Relaxed point defects in TaNbO5 (Pnma)

Each is one defect in a periodic cell, named by the atoms that it adds and removes. Nearby atoms may have rearranged, and its site needn't be the most stable one. Unless it was free, the lattice is the bulk crystal's, which may come from another functional.

One interstitial Ni atom (Nb16NiO80Ta16, charge +4, atomic moments summing to 1.8 μB), loosely relaxed in r2SCAN:
113
Lattice="0 11.4139 7.1371 0 11.4139 -7.1371 -12.2862 0 7.1371" pbc="T T T"
O -0.896 9.861 -4.944
O -3.668 9.9 -3.712
O -5.837 11.549 -3.491
Ta -1.86 9.939 -3.355
O -1.492 11.506 -2.5
O -1.44 14.273 -2.456
O -1.45 5.763 -2.363
O -1.533 17.226 -2.431
O -1.441 8.501 -2.274
O -5.085 7.115 -1.334
O -7.478 11.466 -1.232
Nb -0.641 7.11 -1.091
Nb -0.87 12.853 -1.094
Nb -0.701 18.575 -1.109
O -6.064 13.764 -0.86
O -2.792 12.916 -0.492
Ta -8.015 9.998 -0.21
O -2.303 7.03 -0.018
O -9.843 10.104 0.045
O -0.24 11.357 -0.016
O -12.235 11.468 0.049
O -2.367 18.525 -0.047
O -0.176 14.207 0.077
Ta -4.539 13.005 0.186
Ta -4.156 7.101 0.276
Ta -4.19 18.438 0.292
O -4.926 11.378 0.936
Nb -11.518 9.921 1.119
O -4.661 5.581 1.16
O -4.649 8.591 1.247
O -4.581 16.888 1.186
O -4.811 2.817 1.279
O -6.927 15.409 1.289
O -4.715 19.901 1.298
O -7.197 9.959 1.441
O -4.459 14.165 1.544
O -0.9 4.345 2.115
O -0.97 9.781 2.192
O -0.963 15.733 2.22
O -10.629 8.583 2.286
Nb -5.474 10.043 2.438
O -10.823 11.336 2.433
O -10.8 14.302 2.389
Nb -5.529 4.317 2.518
Nb -5.414 21.3 2.499
Nb -5.416 15.686 2.645
Ta -10.3 7.068 3.307
O -3.698 10.16 3.337
O -3.741 4.224 3.419
Ta -10.419 12.813 3.445
O -6.044 5.822 3.541
O -6.095 11.51 3.494
O -6.147 17.218 3.494
O -3.72 15.681 3.644
O -6.304 2.98 3.723
Ta -1.928 4.325 3.732
O -6.143 8.665 3.675
Ta -1.905 9.985 3.749
O -6.224 14.352 3.736
O -6.155 20.088 3.733
O -8.514 7.015 3.821
O -8.608 12.797 3.85
Ta -1.866 15.68 3.827
O -8.526 18.69 3.81
Nb -6.97 1.331 4.425
Nb -6.751 7.204 4.694
O -1.277 11.511 4.687
Nb -6.82 12.804 4.721
O -11.322 7.131 4.838
O -1.627 8.526 4.801
O -1.231 14.254 4.83
Nb -6.776 18.539 4.765
O -11.394 18.594 4.795
O -11.43 12.847 4.99
O -8.572 2.544 5.477
O -5.121 7.096 5.837
O -5.122 12.801 5.807
O -7.292 5.383 5.876
O -7.469 11.284 5.93
O -7.559 17.073 5.911
Nb -0.766 12.729 6.077
O -7.591 14.061 6.139
O -7.585 19.84 6.101
Ni -10.203 2.664 6.185
O -7.652 8.308 6.155
Ta -7.518 3.822 6.7
Ta -8.072 15.63 6.944
O -11.78 2.807 6.98
O -12.059 5.57 7.014
Ta -8.038 9.918 6.991
O -2.349 12.945 7.089
O -12.265 17.108 7.053
O -12.226 20.007 7.06
O -9.519 3.916 7.23
O -12.143 8.452 7.163
O -9.92 15.606 7.182
O -9.877 10.163 7.264
Ta -4.24 12.817 7.421
Nb -11.637 10.007 8.136
Nb -11.64 15.689 8.151
O -4.617 11.269 8.303
Nb -11.504 4.404 8.381
O -7.114 10.026 8.602
O -7.199 15.74 8.576
O -10.555 5.701 9.396
O -10.673 8.742 9.496
O -10.757 14.311 9.499
O -10.771 17.004 9.473
O -11.087 11.416 9.563
O -8.444 12.498 10.336
Ta -10.301 12.808 10.378
Ta -10.292 7.252 10.457
O -11 12.926 12.192

One interstitial Ni atom (Nb16NiO80Ta16), loosely relaxed in r2SCAN:
113
Lattice="0 11.4139 7.1371 0 11.4139 -7.1371 -12.2862 0 7.1371" pbc="T T T"
O -0.91 9.949 -4.919
O -3.716 9.963 -3.781
Ta -1.906 9.955 -3.359
Ta -1.949 15.69 -3.261
O -1.494 5.747 -2.389
O -1.514 8.463 -2.371
O -1.493 11.441 -2.366
O -1.496 14.156 -2.363
O -1.674 17.143 -2.187
O -5.078 7.083 -1.386
O -5.073 12.771 -1.392
Nb -0.68 7.094 -1.082
Nb -0.677 12.797 -1.066
O -7.645 11.669 -1.021
Nb -0.71 18.512 -1.035
Ta -7.999 10.055 -0.229
O -2.386 7.077 -0.047
O -2.385 12.796 -0.037
O -2.398 18.57 0.034
O -9.826 9.916 0.068
O -0.297 2.801 0.235
Ta -4.214 7.182 0.25
Ta -4.217 12.895 0.245
Ta -4.241 18.603 0.24
O -4.541 3.09 1.043
O -4.609 8.787 1.041
O -4.637 14.504 1.016
Nb -11.551 9.948 1.069
O -4.786 5.8 1.322
O -4.766 11.517 1.333
O -4.802 17.225 1.322
O -7.129 9.982 1.403
O -7.169 15.662 1.375
O -0.965 9.884 2.174
O -0.927 15.609 2.246
O -10.763 11.336 2.349
O -0.898 4.472 2.373
O -10.747 8.594 2.379
O -10.75 14.326 2.38
Nb -5.472 4.261 2.473
Nb -5.46 9.991 2.496
Nb -5.497 15.693 2.485
Nb -5.504 21.372 2.487
Ta -10.352 12.815 3.346
O -5.996 2.612 3.379
O -3.754 4.24 3.45
Ta -10.334 7.099 3.351
O -6.005 8.356 3.407
O -3.72 9.976 3.447
O -6.039 14.059 3.384
O -3.742 15.67 3.414
Ta -10.342 18.514 3.356
O -6.007 19.734 3.398
O -6.25 5.491 3.706
O -8.515 7.116 3.719
O -6.222 11.209 3.743
O -8.535 12.786 3.693
O -6.264 16.909 3.732
Ta -1.892 9.937 3.774
Ta -1.926 15.654 3.803
O -8.544 18.577 3.811
O -6.227 22.572 3.774
Nb -6.738 1.403 4.638
Nb -6.757 7.122 4.64
Nb -6.793 12.835 4.638
O -1.403 11.453 4.669
Nb -6.762 18.541 4.677
O -1.499 8.462 4.791
O -1.534 14.18 4.827
O -11.314 7.116 4.92
O -11.316 12.802 4.926
O -11.412 18.399 4.87
O -5.079 7.057 5.728
O -5.147 12.861 5.749
O -7.391 2.949 5.8
O -7.449 8.63 5.842
O -7.536 14.36 5.778
O -7.4 20.089 5.849
O -7.624 5.917 6.094
O -7.622 11.621 6.106
Nb -0.761 12.771 6.092
O -7.603 17.347 6.139
Ni -11.025 2.812 6.346
Ta -8.01 4.309 6.867
Ta -8.024 10.021 6.905
Ta -8.037 15.735 6.892
O -9.868 4.158 7.087
O -12.256 5.665 7.105
O -12.261 8.522 7.131
O -2.493 12.564 7.056
O -12.276 14.241 7.134
O -12.242 19.931 7.136
O -12.231 22.769 7.105
O -9.854 9.936 7.208
O -12.247 11.387 7.153
O -9.866 15.677 7.199
O -12.279 17.097 7.183
Ta -4.282 12.869 7.386
O -4.689 8.797 8.124
Nb -11.575 9.936 8.214
Nb -11.575 15.655 8.222
Nb -11.615 4.28 8.279
O -4.923 11.52 8.454
O -7.133 15.584 8.501
O -7.198 9.931 8.558
O -10.602 5.643 9.419
O -10.769 8.608 9.544
O -10.723 14.284 9.484
O -10.756 17.007 9.531
O -10.803 11.305 9.56
Ta -10.313 12.809 10.483
O -8.494 12.801 10.828
O -11.247 12.896 12.106

One interstitial Ni atom (Nb16NiO80Ta16, charge +1, atomic moments summing to 1 μB), loosely relaxed in r2SCAN:
113
Lattice="0 11.4139 7.1371 0 11.4139 -7.1371 -12.2862 0 7.1371" pbc="T T T"
O -1.044 9.955 -5.01
O -3.724 9.991 -3.589
Ta -1.882 9.974 -3.365
O -1.351 11.482 -2.486
O -1.414 17.218 -2.479
O -1.439 5.757 -2.368
O -1.396 8.479 -2.415
O -1.396 14.233 -2.426
O -5.173 7.06 -1.349
O -7.663 11.379 -1.309
O -5.479 13.111 -1.159
Nb -0.656 7.14 -1.088
Nb -0.676 12.838 -1.105
Nb -0.67 18.544 -1.09
O -2.509 12.797 -0.345
Ta -8.064 9.934 -0.241
O -2.388 7.15 -0.116
O -2.398 18.509 -0.116
O -0.066 11.401 0.016
O -0.07 14.236 0.047
O -0.002 22.812 0
O -9.878 9.961 0.146
Ta -4.211 7.069 0.244
Ta -4.272 12.84 0.232
Ta -4.211 18.507 0.263
Nb -11.61 9.957 1.11
O -4.634 11.248 1.066
O -4.611 16.951 1.14
O -4.568 5.525 1.157
O -6.921 15.402 1.204
O -4.73 2.809 1.319
O -4.699 8.509 1.278
O -7.103 10.004 1.343
O -4.643 19.953 1.324
O -4.438 14.202 1.442
O -1.084 4.199 2.102
O -1.034 9.847 2.148
O -1.017 15.762 2.174
O -10.85 8.622 2.443
O -10.863 11.339 2.426
O -10.829 14.321 2.406
Nb -5.491 4.293 2.541
Nb -5.448 9.998 2.467
Nb -5.406 15.649 2.519
Nb -5.43 21.365 2.536
Ta -10.354 7.108 3.356
Ta -10.366 12.83 3.372
O -6.142 17.189 3.428
Ta -10.373 18.572 3.373
O -3.764 4.239 3.546
O -6.041 5.863 3.487
O -3.715 10.054 3.461
O -6.057 11.529 3.468
O -5.993 0.132 3.557
O -3.738 15.725 3.58
O -6.292 3.015 3.715
O -8.526 7.137 3.688
O -6.191 8.702 3.68
O -8.536 12.817 3.69
O -6.19 14.361 3.69
O -8.544 18.531 3.659
O -6.188 20.064 3.686
Ta -1.927 4.285 3.77
Ta -1.889 9.992 3.77
Ta -1.892 15.692 3.8
Nb -6.906 1.399 4.593
Nb -6.8 7.178 4.665
O -1.297 11.512 4.662
Nb -6.804 12.816 4.664
O -1.358 14.191 4.717
Nb -6.818 18.493 4.658
O -1.497 8.519 4.776
O -11.259 7.055 4.962
O -11.253 12.86 4.996
O -11.264 18.653 4.981
O -8.193 2.653 5.811
O -5.161 7.188 5.817
O -5.151 12.823 5.819
O -7.478 5.62 5.851
O -7.531 11.335 5.874
O -7.609 17.057 5.858
O -7.659 19.795 6.015
O -7.698 8.364 6.084
Nb -0.696 12.805 6.068
O -7.64 14.071 6.061
Ni -10.214 2.796 6.279
Ta -8.011 4.199 6.86
Ta -8.063 15.628 6.923
Ta -8.038 9.948 6.953
O -2.366 12.913 7.036
O -12.087 2.847 7.052
O -12.207 8.547 7.108
O -12.273 17.087 7.08
O -12.278 5.692 7.16
O -12.284 19.949 7.159
O -9.854 10.108 7.323
O -9.89 15.634 7.254
O -9.786 4.435 7.406
Ta -4.217 12.813 7.413
Nb -11.62 9.994 8.218
Nb -11.626 15.684 8.218
Nb -11.656 4.323 8.307
O -4.57 11.263 8.307
O -7.07 10.018 8.536
O -7.115 15.732 8.512
O -10.785 8.63 9.51
O -10.798 17.044 9.503
O -10.948 5.63 9.644
O -11.014 11.336 9.63
O -10.877 14.322 9.555
Ta -10.374 12.824 10.478
O -8.521 12.715 10.567
O -11.081 12.881 12.205

One interstitial Ni atom (Nb16NiO80Ta16, charge +3, atomic moments summing to 1 μB), loosely relaxed in r2SCAN:
113
Lattice="0 11.4139 7.1371 0 11.4139 -7.1371 -12.2862 0 7.1371" pbc="T T T"
O -0.904 9.834 -4.938
O -3.677 9.898 -3.697
O -5.858 11.554 -3.48
Ta -1.865 9.928 -3.348
O -1.495 11.501 -2.502
O -1.423 14.268 -2.476
O -1.506 17.221 -2.453
O -1.456 5.762 -2.355
O -1.448 8.498 -2.266
O -5.083 7.126 -1.341
O -7.482 11.457 -1.227
Nb -0.634 7.093 -1.075
Nb -0.887 12.856 -1.099
Nb -0.689 18.563 -1.112
O -6.091 13.756 -0.841
O -2.817 12.923 -0.513
Ta -8.02 9.995 -0.205
O -2.362 18.527 -0.053
O -2.308 7.04 -0.011
O -0.26 11.361 -0.013
O -9.849 10.096 0.051
O -12.267 11.439 0.055
O -0.19 14.208 0.075
Ta -4.563 13.009 0.188
Ta -4.159 7.107 0.271
Ta -4.184 18.455 0.298
O -4.936 11.381 0.944
O -4.665 5.583 1.144
Nb -11.531 9.926 1.117
O -4.655 8.592 1.249
O -4.563 16.907 1.198
O -4.795 2.818 1.263
O -6.901 15.422 1.29
O -4.713 19.915 1.305
O -7.202 9.952 1.448
O -4.456 14.167 1.547
O -0.841 4.333 2.098
O -0.975 9.776 2.191
O -0.967 15.742 2.218
O -10.629 8.584 2.294
O -10.835 11.329 2.441
O -10.816 14.302 2.442
Nb -5.505 4.31 2.519
Nb -5.482 10.033 2.451
Nb -5.419 21.324 2.511
Nb -5.422 15.689 2.631
Ta -10.301 7.071 3.309
O -3.701 10.154 3.344
O -3.7 4.23 3.373
O -6.024 5.819 3.54
O -6.101 11.509 3.498
Ta -10.428 12.806 3.458
O -6.147 17.224 3.495
O -3.724 15.69 3.639
O -6.273 2.976 3.719
Ta -1.88 4.322 3.692
O -6.147 8.656 3.682
O -6.22 14.357 3.743
O -6.16 20.095 3.732
O -8.51 7.014 3.815
Ta -1.903 9.985 3.753
Ta -1.873 15.68 3.829
O -8.524 18.693 3.806
O -8.609 12.798 3.859
Nb -6.985 1.353 4.449
Nb -6.753 7.18 4.704
O -1.275 11.507 4.679
Nb -6.821 12.811 4.719
O -11.324 7.134 4.839
O -1.62 8.524 4.803
O -1.272 14.236 4.809
Nb -6.776 18.542 4.759
O -11.384 18.59 4.789
O -11.431 12.826 5.011
O -8.576 2.565 5.465
O -5.116 7.112 5.842
O -5.119 12.795 5.805
O -7.3 5.396 5.881
O -7.469 11.286 5.933
O -7.555 17.074 5.913
Ni -10.217 2.68 6.145
Nb -0.726 12.737 6.068
O -7.588 14.062 6.147
O -7.589 19.838 6.104
O -7.654 8.311 6.153
Ta -7.605 3.853 6.727
O -11.784 2.805 6.956
O -12.058 5.593 7.035
Ta -8.041 9.92 6.99
Ta -8.066 15.632 6.951
O -12.261 17.096 7.049
O -2.336 12.945 7.072
O -12.216 19.985 7.066
O -12.15 8.464 7.156
O -9.914 15.606 7.192
O -9.518 3.958 7.274
O -9.881 10.166 7.254
Ta -4.219 12.817 7.41
Nb -11.644 10.015 8.133
Nb -11.642 15.677 8.163
Nb -11.424 4.374 8.331
O -4.603 11.275 8.309
O -7.116 10.03 8.601
O -7.184 15.74 8.578
O -10.527 5.697 9.389
O -10.674 8.738 9.484
O -11.088 11.413 9.549
O -10.77 14.314 9.501
O -10.774 17.011 9.469
Ta -10.29 7.247 10.444
O -8.451 12.506 10.356
Ta -10.316 12.803 10.389
O -11.023 12.856 12.168

One interstitial B atom (BNb16O80Ta16, charge +3), loosely relaxed in r2SCAN:
113
Lattice="0 11.4139 7.1371 0 11.4139 -7.1371 -12.2862 0 7.1371" pbc="T T T"
O -0.988 9.922 -4.956
O -3.757 10.042 -3.701
Ta -1.921 9.998 -3.357
O -1.564 8.498 -2.378
O -1.423 11.485 -2.413
O -1.551 14.205 -2.38
O -1.583 5.772 -2.323
O -1.625 17.188 -2.316
O -5.133 7.175 -1.396
O -5.115 12.856 -1.439
O -7.478 11.365 -1.29
Nb -0.708 7.172 -1.089
Nb -0.639 12.882 -1.123
Nb -0.728 18.576 -1.114
Ta -8.068 10.071 -0.146
O -2.39 12.753 -0.106
O -0.06 0.056 0.032
O -0.002 2.918 -0.026
O -2.44 7.151 -0.042
O -0.065 8.611 -0.014
O -0.049 14.323 -0.012
O -0.056 17.181 0.019
O -2.434 18.656 -0.04
O -9.887 10.174 0.076
Ta -4.196 12.514 0.108
Ta -4.255 7.01 0.218
Ta -4.247 18.518 0.198
O -4.594 10.873 0.752
O -4.662 5.373 0.912
O -4.658 16.845 0.983
Nb -11.646 10.002 1.053
O -4.913 2.695 1.262
O -4.818 19.84 1.324
O -4.903 8.306 1.416
O -7.11 15.627 1.365
O -7.198 10.196 1.489
O -4.889 13.608 1.556
O -0.986 10.067 2.211
O -0.972 15.752 2.245
O -0.835 4.338 2.283
O -10.755 8.631 2.297
O -10.673 14.319 2.253
Nb -5.485 4.254 2.441
Nb -5.47 9.845 2.428
O -10.865 11.349 2.413
Nb -5.523 15.979 2.491
Nb -5.456 21.435 2.465
B -5.575 13.177 2.68
O -5.849 11.919 3.128
O -3.728 4.265 3.297
O -6.006 5.931 3.342
Ta -10.365 7.164 3.32
Ta -10.349 12.854 3.288
O -3.79 10.114 3.381
O -3.802 15.687 3.362
O -6.092 14.193 3.465
O -6.164 17.306 3.509
O -6.242 3.061 3.716
O -8.535 7.16 3.72
O -8.496 12.752 3.664
O -6.229 20.165 3.735
Ta -1.924 4.294 3.783
O -6.281 8.842 3.767
Ta -1.958 10.037 3.791
Ta -1.97 15.716 3.804
O -8.569 18.667 3.8
Nb -6.837 1.446 4.601
Nb -6.793 7.078 4.617
O -1.576 8.512 4.731
O -1.56 14.21 4.741
O -1.535 11.494 4.798
O -11.421 18.492 4.846
Nb -6.892 18.759 4.795
O -11.383 7.18 4.872
Nb -6.966 12.756 4.854
O -11.293 12.977 4.881
O -5.097 7.227 5.706
O -5.187 12.788 5.707
O -7.381 5.56 5.783
O -7.495 11.181 5.757
O -7.535 17.118 5.903
O -7.651 14.116 5.977
O -7.671 2.61 6.07
O -7.661 8.217 6.149
Nb -0.694 12.891 6.065
O -7.64 19.835 6.24
Ta -8.023 4.209 6.869
Ta -8.07 9.797 6.936
Ta -8.095 15.719 6.919
O -12.252 20.027 7.038
O -9.842 4.364 7.125
O -12.272 5.76 7.137
O -12.203 11.464 7.093
O -2.449 12.943 7.064
O -9.876 9.933 7.221
O -9.909 15.781 7.176
Ta -4.26 12.763 7.335
O -4.622 11.147 8.138
Nb -11.555 4.334 8.179
Nb -11.639 10.024 8.214
Nb -11.646 15.747 8.22
O -7.167 9.959 8.527
O -7.225 15.734 8.533
O -10.645 5.646 9.46
O -10.831 8.63 9.485
O -10.791 11.359 9.506
O -10.803 14.344 9.458
O -10.768 17.071 9.503
Ta -10.376 7.153 10.456
O -6.084 11.59 10.517
Ta -10.393 12.868 10.458
O -8.56 12.861 10.818
O -11.367 12.876 12.037

One interstitial B atom (BNb16O80Ta16, charge +1), loosely relaxed in r2SCAN:
113
Lattice="0 11.4139 7.1371 0 11.4139 -7.1371 -12.2862 0 7.1371" pbc="T T T"
O -1.076 9.797 -5.102
O -3.686 10.105 -3.619
Ta -1.844 9.982 -3.42
Ta -1.926 15.696 -3.289
O -1.18 11.488 -2.619
O -1.718 5.761 -2.354
O -1.476 8.499 -2.409
O -1.632 14.191 -2.277
O -1.625 17.207 -2.29
O -5.187 7.152 -1.317
O -5.143 12.73 -1.301
O -7.587 11.475 -1.19
Nb -0.609 12.812 -1.154
Nb -0.584 18.573 -1.167
Nb -0.728 7.12 -1.096
O -2.335 12.306 -0.273
O -2.321 19.103 -0.325
O -2.434 7.164 -0.077
Ta -8.032 10.088 -0.092
O -0.079 2.848 0.009
O -0.089 5.678 -0.002
O -0.012 8.542 -0.038
O -0.163 17.131 0.046
O -0.168 14.238 0.066
Ta -4.059 12.755 0.192
Ta -4.035 18.638 0.162
Ta -4.253 7.219 0.263
O -9.832 10.208 0.271
O -3.946 14.503 0.821
O -3.864 16.911 0.843
O -4.65 8.822 1.077
Nb -11.635 9.98 1.072
O -4.697 2.889 1.186
O -4.762 5.76 1.256
O -4.629 19.828 1.428
O -7.075 10.173 1.483
O -4.655 11.593 1.487
O -7.409 15.687 1.502
B -4.209 15.714 1.49
O -1.059 10.161 2.018
O -10.585 14.31 2.196
O -0.778 4.274 2.377
O -10.819 8.635 2.404
O -0.903 15.701 2.352
Nb -5.494 4.283 2.456
O -11.043 11.358 2.48
Nb -5.402 9.985 2.568
Nb -5.411 21.393 2.551
Nb -5.985 15.657 2.819
O -3.839 15.675 2.99
O -3.698 4.291 3.327
Ta -10.377 7.106 3.32
Ta -10.368 12.853 3.291
O -6.056 8.397 3.435
O -3.67 9.847 3.521
O -6.117 13.921 3.509
O -6.095 2.856 3.599
O -6.176 5.611 3.661
Ta -1.825 9.986 3.701
O -8.566 12.607 3.698
O -6.163 17.315 3.653
O -8.551 18.744 3.688
O -8.565 7.115 3.751
Ta -2.044 15.692 3.781
O -6.145 20.15 3.812
O -6.178 11.13 3.897
O -1.131 8.496 4.506
Nb -6.793 1.439 4.66
Nb -6.795 7.124 4.654
O -1.462 11.48 4.695
Nb -6.9 12.66 4.774
O -1.692 14.218 4.789
Nb -6.904 18.715 4.795
O -11.409 6.995 4.86
O -11.278 13.155 4.877
O -11.259 18.226 4.864
O -5.139 7.199 5.82
O -7.524 8.618 5.845
O -5.189 12.834 5.805
O -7.627 14.286 5.813
O -7.52 2.837 5.995
Nb -0.718 12.834 6.034
O -7.692 17.204 5.953
O -7.577 5.84 6.073
O -7.685 19.891 6.206
O -7.713 11.598 6.266
Ta -8.122 4.305 6.899
Ta -8.123 15.692 6.877
O -9.966 4.27 6.975
Ta -8.022 9.932 7.011
O -12.025 11.413 6.978
O -2.432 12.779 7.034
O -12.012 19.951 6.999
O -0.025 11.401 7.093
O -9.978 15.66 7.119
O -9.822 9.757 7.365
Ta -4.249 12.791 7.384
Nb -11.582 4.27 8.167
Nb -11.617 9.983 8.19
Nb -11.639 15.69 8.177
O -4.685 11.231 8.262
O -7.161 15.657 8.473
O -7.072 9.794 8.585
O -10.586 5.662 9.312
O -10.751 14.328 9.431
O -10.738 17.067 9.403
O -10.8 11.343 9.509
O -11.007 8.62 9.606
Ta -10.353 7.113 10.412
Ta -10.37 12.86 10.453
O -6.119 11.482 10.645
O -8.556 12.869 10.882
O -11.39 12.944 12.002

One interstitial B atom (BNb16O80Ta16, charge +2, atomic moments summing to 0.8 μB), loosely relaxed in r2SCAN:
113
Lattice="0 11.4139 7.1371 0 11.4139 -7.1371 -12.2862 0 7.1371" pbc="T T T"
O -1.094 9.797 -5.097
O -3.695 10.087 -3.613
Ta -1.85 9.975 -3.41
Ta -1.926 15.689 -3.273
O -1.181 11.484 -2.614
O -1.46 8.492 -2.407
O -1.701 5.756 -2.33
O -1.633 17.2 -2.27
O -1.66 14.185 -2.25
O -5.194 7.134 -1.314
O -5.159 12.713 -1.313
Nb -0.603 12.807 -1.159
Nb -0.569 18.572 -1.181
Nb -0.714 7.141 -1.065
O -7.653 11.573 -1.143
O -2.329 19.136 -0.366
O -2.352 12.275 -0.287
O -2.438 7.172 -0.076
Ta -8.041 10.139 -0.088
O -0.086 2.842 0.022
O -0.094 5.675 0.018
O -0.01 8.547 -0.013
O -0.2 14.235 0.08
O -0.179 17.13 0.052
Ta -4.034 18.679 0.104
Ta -4.063 12.732 0.159
Ta -4.255 7.225 0.265
O -9.836 10.184 0.302
O -3.958 14.52 0.795
O -3.875 16.926 0.816
O -4.659 8.831 1.073
Nb -11.642 9.958 1.098
O -4.669 2.926 1.157
O -4.765 5.771 1.267
O -7.223 15.71 1.383
B -3.913 15.719 1.442
O -4.62 19.867 1.357
O -7.071 10.202 1.475
O -4.654 11.599 1.464
O -1.065 10.164 2.022
O -10.576 14.303 2.203
Nb -5.477 4.282 2.449
O -0.764 4.259 2.405
O -10.857 8.624 2.431
O -0.922 15.707 2.362
O -11.05 11.352 2.493
Nb -5.401 9.994 2.566
Nb -5.418 21.381 2.556
Nb -5.944 15.634 2.812
O -3.806 15.691 2.896
O -3.695 4.296 3.332
Ta -10.397 7.092 3.331
Ta -10.372 12.85 3.296
O -6.082 8.42 3.419
O -3.674 9.853 3.521
O -6.141 13.952 3.517
O -6.055 2.808 3.561
O -6.177 5.6 3.666
O -8.571 7.12 3.704
Ta -1.824 9.981 3.704
O -8.566 12.615 3.713
O -8.536 18.708 3.688
O -6.096 20.024 3.736
Ta -2.013 15.691 3.816
O -6.224 17.172 3.761
O -6.165 11.175 3.879
O -1.117 8.486 4.492
Nb -6.815 1.442 4.631
Nb -6.82 7.127 4.615
O -1.444 11.472 4.698
Nb -6.925 12.649 4.814
O -1.676 14.21 4.799
Nb -6.923 18.714 4.829
O -11.396 6.982 4.891
O -11.288 13.168 4.882
O -11.25 18.215 4.87
O -5.148 7.215 5.781
O -7.537 8.607 5.84
O -5.201 12.845 5.808
O -7.624 14.31 5.817
O -7.528 2.889 5.908
O -7.634 5.87 6.028
O -7.729 17.256 6.035
Nb -0.705 12.805 6.057
O -7.654 19.977 6.142
O -7.719 11.589 6.273
Ta -8.122 4.324 6.854
Ta -8.127 15.7 6.902
O -9.957 4.26 7.012
Ta -8.03 9.911 7.017
O -12.026 11.417 6.988
O -2.437 12.754 7.027
O -12.02 19.944 7.008
O -0.016 11.39 7.111
O -9.986 15.642 7.133
O -9.827 9.755 7.373
Ta -4.251 12.801 7.386
Nb -11.594 4.263 8.174
Nb -11.613 10 8.215
Nb -11.644 15.687 8.167
O -4.72 11.271 8.303
O -7.164 15.644 8.492
O -7.08 9.776 8.587
O -10.584 5.659 9.32
O -10.793 14.33 9.448
O -10.768 17.057 9.415
O -10.812 11.345 9.527
O -10.997 8.622 9.615
Ta -10.346 7.108 10.411
Ta -10.382 12.868 10.464
O -6.175 11.396 10.705
O -8.556 12.882 10.837
O -11.374 12.941 12.029

One interstitial Mg atom (MgNb16O80Ta16, charge +2), loosely relaxed in r2SCAN:
113
Lattice="0 11.4139 7.1371 0 11.4139 -7.1371 -12.2862 0 7.1371" pbc="T T T"
O -1.026 10.058 -5.043
O -3.722 10.071 -3.677
Ta -1.902 9.947 -3.401
Ta -1.922 15.578 -3.298
O -1.518 8.34 -2.547
O -1.714 14.014 -2.4
O -1.406 5.573 -2.254
O -1.362 11.31 -2.316
O -1.405 16.958 -2.214
O -5.186 7.165 -1.296
O -5.257 12.693 -1.262
Nb -0.706 7.177 -1.145
Nb -0.692 12.802 -1.066
Nb -0.661 18.467 -1.076
O -7.987 11.816 -1.034
Ta -8.03 10.13 -0.257
O -0.066 20.153 -0.237
O -0.047 2.894 -0.136
O -2.39 7.071 -0.114
O -0.059 8.637 -0.115
O -2.412 12.766 -0.094
O -0.097 14.37 -0.099
O -2.403 18.539 -0.141
O -11.914 11.68 0.134
O -9.804 9.898 0.216
Ta -4.212 7.221 0.282
Ta -4.234 12.907 0.279
Ta -4.229 18.639 0.255
O -4.568 3.104 1.088
O -4.512 8.812 1.132
Nb -11.618 9.916 1.051
O -4.609 14.524 1.059
O -4.563 20.24 1.087
O -7.003 10.093 1.292
O -7.119 15.773 1.329
O -4.769 5.837 1.356
O -4.712 17.261 1.372
O -4.656 11.566 1.451
O -10.681 13.821 1.87
O -11.03 8.382 2.215
O -1.014 9.923 2.158
O -0.993 15.706 2.219
O -0.827 4.135 2.299
O -10.547 16.763 2.364
Nb -5.491 4.341 2.523
Nb -5.437 10.035 2.537
Nb -5.483 15.739 2.494
Nb -5.498 21.389 2.532
O -10.739 11.032 2.607
Ta -10.388 7.042 3.312
Ta -10.375 12.678 3.302
Ta -10.34 18.392 3.285
O -5.981 2.661 3.446
O -3.715 4.342 3.43
O -6.042 8.404 3.422
O -6.078 14.119 3.404
O -5.995 19.78 3.436
O -3.731 15.672 3.479
O -8.564 7.221 3.611
O -3.704 9.999 3.554
O -8.57 12.782 3.734
O -6.242 16.972 3.745
O -8.555 18.598 3.702
O -6.27 5.541 3.753
Ta -1.876 9.848 3.79
O -6.22 11.255 3.766
Ta -1.912 15.592 3.814
O -6.305 22.604 3.798
Nb -6.801 1.441 4.624
Nb -6.858 7.198 4.646
O -1.514 8.251 4.582
Nb -6.818 12.884 4.654
O -1.489 13.969 4.654
Nb -6.813 18.572 4.693
O -11.433 13.008 4.794
O -11.325 18.392 4.847
O -11.312 7.091 4.921
O -1.226 11.218 4.896
O -7.418 3.038 5.79
O -5.248 7.116 5.842
O -7.553 8.71 5.798
O -5.164 12.875 5.804
O -7.527 14.418 5.801
O -7.496 20.193 5.751
O -7.863 5.99 6.022
O -7.657 11.689 6.139
Nb -0.828 12.743 6.068
O -7.722 17.4 6.112
Ta -8.052 4.37 6.858
Ta -8.041 10.083 6.922
Ta -8.057 15.777 6.913
Mg -10.473 1.865 7.013
O -9.863 3.869 7.085
O -2.416 12.661 7.103
O -12.179 5.772 7.223
O -12.173 11.496 7.217
O -9.864 9.988 7.297
O -9.875 15.614 7.277
O -12.175 17.258 7.297
Ta -4.284 12.91 7.426
Nb -11.636 4.309 8.186
Nb -11.591 9.958 8.244
Nb -11.604 15.633 8.24
O -7.125 9.937 8.527
O -4.878 11.569 8.508
O -7.109 15.669 8.506
O -10.892 8.385 9.383
O -10.971 14.134 9.475
O -10.707 16.845 9.643
O -10.838 11.16 9.726
Ta -10.37 12.758 10.532
O -8.539 12.896 10.732
O -11.092 12.905 12.254
